Relaxed crystal structures

Rb3Li2Sn9 (Immm), relaxed in r2SCAN:
{"group": "Immm", "cell": {"a": 4.685, "b": 13.355, "c": 13.631}, "sites": [["Rb", "2a", 0, 0, 0], ["Rb", "4i", 0, 0, 0.2655], ["Li", "4h", 0, 0.1323, 0.5], ["Sn", "2d", 0.5, 0, 0.5], ["Sn", "8l", 0, 0.308, 0.1451], ["Sn", "8l", 0, 0.3226, 0.3749]]}

KLiSn (I4/mmm), relaxed in r2SCAN:
{"group": "I4/mmm", "cell": {"a": 4.995, "c": 15.791}, "sites": [["K", "4e", 0, 0, 0.1766], ["Li", "4c", 0, 0.5, 0], ["Sn", "4e", 0, 0, 0.4098]]}

KLiSn (Cmcm), relaxed in r2SCAN:
{"group": "Cmcm", "cell": {"a": 4.474, "b": 23.798, "c": 4.248}, "sites": [["K", "4c", 0, 0.8341, 0.25], ["Li", "4c", 0, 0.4614, 0.25], ["Sn", "4c", 0, 0.0422, 0.25]]}

LiBa2Sn6 (P-3m1), relaxed in r2SCAN:
{"group": "P-3m1", "cell": {"a": 6.973, "c": 6.425}, "sites": [["Li", "1a", 0, 0, 0], ["Ba", "2d", "1/3", "2/3", 0.1558], ["Sn", "6i", 0.1783, 0.8217, 0.6621]]}

LiBa2Sn6 (P-3m1), relaxed in PBEsol:
{"group": "P-3m1", "cell": {"a": 6.861, "c": 6.307}, "sites": [["Li", "1a", 0, 0, 0], ["Ba", "2d", "1/3", "2/3", 0.1595], ["Sn", "6i", 0.1762, 0.8238, 0.6688]]}

Li2NiSn2 (I41/amd), relaxed in r2SCAN:
{"group": "I4_1/amd", "origin": 2, "cell": {"a": 4.367, "c": 18.84}, "sites": [["Li", "8e", 0, 0.25, 0.043], ["Ni", "4a", 0, 0.75, 0.125], ["Sn", "8e", 0, 0.25, 0.1912]]}

Li3BaSn2 (C2/m), relaxed in r2SCAN:
{"group": "C2/m", "cell": {"a": 14.376, "b": 4.805, "c": 9.633, "beta": 115.62}, "sites": [["Li", "4i", 0.0464, 0, 0.3982], ["Li", "4i", 0.2373, 0, 0.4173], ["Li", "4i", 0.4057, 0, 0.3562], ["Ba", "4i", 0.1239, 0, 0.0064], ["Sn", "4i", 0.2107, 0, 0.7157], ["Sn", "4i", 0.4172, 0, 0.73]]}

LiY2Sn6 (Cmmm), relaxed in r2SCAN:
{"group": "Cmmm", "cell": {"a": 4.416, "b": 22.593, "c": 4.496}, "sites": [["Li", "2a", 0, 0, 0], ["Y", "4j", 0, 0.3241, 0.5], ["Sn", "4i", 0, 0.2061, 0], ["Sn", "4i", 0, 0.4287, 0], ["Sn", "4j", 0, 0.0693, 0.5]]}

LiLa2Sn6 (Cmmm), relaxed in r2SCAN:
{"group": "Cmmm", "cell": {"a": 4.509, "b": 23.59, "c": 4.623}, "sites": [["Li", "2a", 0, 0, 0], ["La", "4j", 0, 0.3289, 0.5], ["Sn", "4i", 0, 0.2099, 0], ["Sn", "4i", 0, 0.4341, 0], ["Sn", "4j", 0, 0.0641, 0.5]]}

LiLa2Sn6 (Cmm2), no spin, relaxed in r2SCAN:
{"group": "Cmm2", "cell": {"a": 4.508, "b": 23.437, "c": 4.68}, "sites": [["Li", "2a", 0, 0, 0.03], ["La", "4e", 0, 0.3288, 0.4693], ["Sn", "4e", 0, 0.2095, -0.0318], ["Sn", "4e", 0, 0.4339, 0.9659], ["Sn", "4e", 0, 0.064, 0.5187]]}

LiBa2Sn6 (Cmmm), relaxed in r2SCAN:
{"group": "Cmmm", "cell": {"a": 4.619, "b": 26.651, "c": 4.671}, "sites": [["Li", "2a", 0, 0, 0], ["Ba", "4j", 0, 0.3364, 0.5], ["Sn", "4i", 0, 0.2183, 0], ["Sn", "4i", 0, 0.4431, 0], ["Sn", "4j", 0, 0.0565, 0.5]]}
